Relaxed surfaces of SrH2O (P21/m)

Miller indices refer to the conventional cell with roughly a = 4.6 Å, b = 4.0 Å, c = 6.5 Å, beta = 110.0°. A slab's termination, or an adsorbate's site, needn't be the most stable one. Unless it was free, the lattice is the bulk crystal's, which may come from another functional.

A (10-1) slab (12 H, 6 O and 6 Sr atoms), relaxed in r2SCAN:
24
Lattice="3.9506 0 0 0 6.4768 0 0 0 28.4042" pbc="T T F"
H 2.963 6.249 7.765
O 2.963 5.691 8.548
H 2.963 2.663 8.745
Sr 0.988 4.219 9.101
Sr 2.963 0.868 10.486
O 0.988 5.834 10.937
H 0.988 2.486 10.952
H 0.988 5.597 11.87
H 2.963 4.53 12.107
O 2.963 4.285 13.037
H 2.963 1.159 13.051
Sr 0.988 2.796 13.483
Sr 2.963 5.915 14.922
H 0.988 1.075 15.353
O 0.988 4.425 15.367
H 0.988 4.18 16.297
H 2.963 3.113 16.535
O 2.963 2.877 17.467
H 2.963 6.224 17.453
Sr 0.988 1.366 17.918
Sr 2.963 4.491 19.303
H 0.988 6.048 19.659
O 0.988 3.02 19.856
H 0.988 2.462 20.639

A (10-2) slab (16 H, 8 O and 8 Sr atoms), relaxed in r2SCAN:
32
Lattice="3.9506 0 0 0 9.0397 0 0 0 26.8155" pbc="T T F"
H 0.988 6.774 6.863
O 0.988 7.34 7.636
H 2.963 1.723 7.872
Sr 2.963 8.411 8.525
H 2.963 5.255 8.591
Sr 0.988 2.923 8.881
O 2.963 4.456 9.127
H 0.988 0.528 9.748
H 2.963 7.376 10.833
O 0.988 3.437 11.281
H 2.963 1.685 11.618
Sr 2.963 4.957 11.602
H 0.988 2.746 11.949
Sr 0.988 8.576 12.05
O 2.963 1.06 12.35
H 0.988 6.165 12.797
H 2.963 4.025 14.018
O 0.988 0.09 14.466
Sr 2.963 1.614 14.765
H 2.963 7.445 14.866
Sr 0.988 5.233 15.214
H 0.988 8.505 15.197
O 2.963 6.753 15.535
H 0.988 2.814 15.983
H 2.963 0.622 17.068
O 0.988 5.734 17.688
Sr 2.963 7.267 17.934
H 0.988 4.935 18.224
Sr 0.988 1.779 18.29
H 0.988 8.467 18.944
O 2.963 2.85 19.179
H 2.963 3.416 19.953
